Relaxed surfaces of TiS (P63/mmc)

Miller indices refer to the conventional cell with roughly a = 3.3 Å, c = 6.4 Å. A slab's termination, or an adsorbate's site, needn't be the most stable one. Unless it was free, the lattice is the bulk crystal's, which may come from another functional.

A (10-10) slab (12 S and 12 Ti atoms), relaxed in r2SCAN:
24
Lattice="3.2661 0 0 0 6.4179 0 0 0 30.7284" pbc="T T F"
S 0 4.813 7.309
Ti 1.633 3.337 8.445
Ti 1.633 6.29 8.445
S 0 1.604 9.072
S 1.633 4.813 10.239
Ti 0 0.017 11.065
Ti 0 3.192 11.065
S 1.633 1.604 12.039
S 0 4.813 13
Ti 1.633 3.213 13.973
Ti 1.633 6.413 13.973
S 0 1.604 14.881
S 1.633 4.813 15.847
Ti 0 0.004 16.756
Ti 0 3.204 16.756
S 1.633 1.604 17.729
S 0 4.813 18.69
Ti 1.633 3.226 19.664
Ti 1.633 6.401 19.664
S 0 1.604 20.489
S 1.633 4.813 21.657
Ti 0 0.128 22.284
Ti 0 3.081 22.284
S 1.633 1.604 23.42

A (21-30) slab (20 S and 20 Ti atoms), relaxed in r2SCAN:
40
Lattice="6.4179 0 0 0 8.6414 0 0 0 25.0345" pbc="T T F"
S 4.813 7.897 7.238
S 1.604 4.457 7.868
Ti 3.218 6.27 8.087
Ti 6.409 6.27 8.087
S 4.813 2.479 8.299
Ti 3.352 0.578 8.887
Ti 6.274 0.578 8.887
S 1.604 7.559 9.096
S 4.813 5.503 9.561
Ti 0.007 3.703 9.773
Ti 3.202 3.703 9.773
S 1.604 1.842 10.085
S 4.813 8.636 10.624
Ti 0.008 6.803 10.872
Ti 3.201 6.803 10.872
S 1.604 4.913 11.256
S 4.813 3.084 11.601
Ti 0.016 1.265 11.944
Ti 3.193 1.265 11.944
S 1.604 8.043 12.331
S 4.813 6.154 12.704
Ti 3.225 4.29 13.09
Ti 6.401 4.29 13.09
S 1.604 2.471 13.434
S 4.813 0.642 13.779
Ti 3.217 7.394 14.162
Ti 6.41 7.394 14.162
S 1.604 5.561 14.411
S 4.813 3.713 14.95
Ti 3.216 1.852 15.261
Ti 6.411 1.852 15.261
S 1.604 0.052 15.473
S 4.813 6.637 15.938
Ti 0.143 4.977 16.148
Ti 3.066 4.977 16.148
S 1.604 3.076 16.735
Ti 0.009 7.927 16.948
Ti 3.2 7.927 16.948
S 4.813 1.098 17.166
S 1.604 6.3 17.797

A (20-21) slab (32 S and 32 Ti atoms), relaxed in r2SCAN:
64
Lattice="6.5323 0 0 1.6331 13.1437 0 0 0 25.7491" pbc="T T F"
S 1.626 4.895 7.412
S 4.905 4.921 7.437
Ti 1.638 13.095 7.825
Ti 3.279 3.231 8.257
Ti 6.513 3.19 8.253
S 1.694 1.417 8.386
S 4.832 1.402 8.378
S 1.634 10.962 8.683
S 4.898 11.163 8.724
Ti 3.221 6.106 8.852
Ti 6.58 6.088 8.877
Ti 3.376 9.463 9.616
Ti 6.423 9.465 9.611
S 4.902 7.608 9.832
S 1.632 7.685 9.847
Ti 3.146 12.536 9.986
Ti 6.651 12.531 9.989
S 3.266 4.312 10.331
S 6.533 4.256 10.314
Ti 1.698 2.508 10.702
Ti 4.834 2.504 10.679
S 3.265 0.699 11.312
S 6.533 0.814 11.382
Ti 1.6 5.708 11.435
Ti 4.933 5.669 11.501
S 3.252 10.631 11.617
S 6.547 10.623 11.616
Ti 4.888 8.841 12.015
Ti 1.644 8.839 12.097
S 3.264 7.058 12.738
S 6.536 7.078 12.743
Ti 1.627 11.957 12.803
Ti 4.905 11.896 12.947
S 4.896 3.631 13.006
S 1.636 3.651 13.011
Ti 3.255 1.87 13.652
Ti 6.543 1.868 13.734
S 1.647 0.078 14.132
S 4.884 0.086 14.134
Ti 6.498 5.04 14.248
Ti 3.299 5.001 14.315
S 4.899 9.895 14.368
S 1.634 10.009 14.437
Ti 3.201 8.2 15.047
Ti 6.598 8.205 15.071
S 1.633 6.397 15.419
S 4.899 6.453 15.435
Ti 3.386 11.316 15.763
Ti 6.414 11.321 15.76
S 3.268 3.024 15.902
S 6.53 3.101 15.918
Ti 1.523 1.246 16.133
Ti 5.009 1.244 16.138
Ti 1.678 4.603 16.897
Ti 4.852 4.621 16.872
S 1.634 12.689 17.025
S 4.899 12.891 17.066
S 3.205 9.292 17.363
S 6.599 9.307 17.371
Ti 1.621 7.478 17.492
Ti 4.918 7.519 17.497
Ti 4.894 10.757 17.924
S 3.273 5.814 18.337
S 6.526 5.788 18.312

A (10-12) slab (14 S and 14 Ti atoms), relaxed in r2SCAN:
28
Lattice="3.2661 0 0 0 8.5552 0 0 0 28.1387" pbc="T T F"
S 1.633 0.72 7.211
S 1.633 4.381 7.746
Ti 0 2.403 7.869
Ti 1.633 6.801 7.958
Ti 0 5.064 9.522
S 0 7.481 9.544
Ti 1.633 0.818 9.655
S 0 2.574 10.214
S 1.633 5.377 11.527
Ti 1.633 2.872 12.048
Ti 0 7.139 12.026
S 1.633 0.457 12.272
S 0 3.518 13.723
Ti 0 1.074 14.069
Ti 1.633 5.351 14.069
S 0 7.185 14.416
S 1.633 1.69 15.867
Ti 0 3.564 16.113
Ti 1.633 7.831 16.091
S 1.633 5.326 16.612
S 0 8.129 17.925
Ti 1.633 1.33 18.484
S 0 3.222 18.594
Ti 0 5.639 18.617
Ti 1.633 3.902 20.181
Ti 0 8.3 20.27
S 1.633 6.321 20.392
S 1.633 1.428 20.928
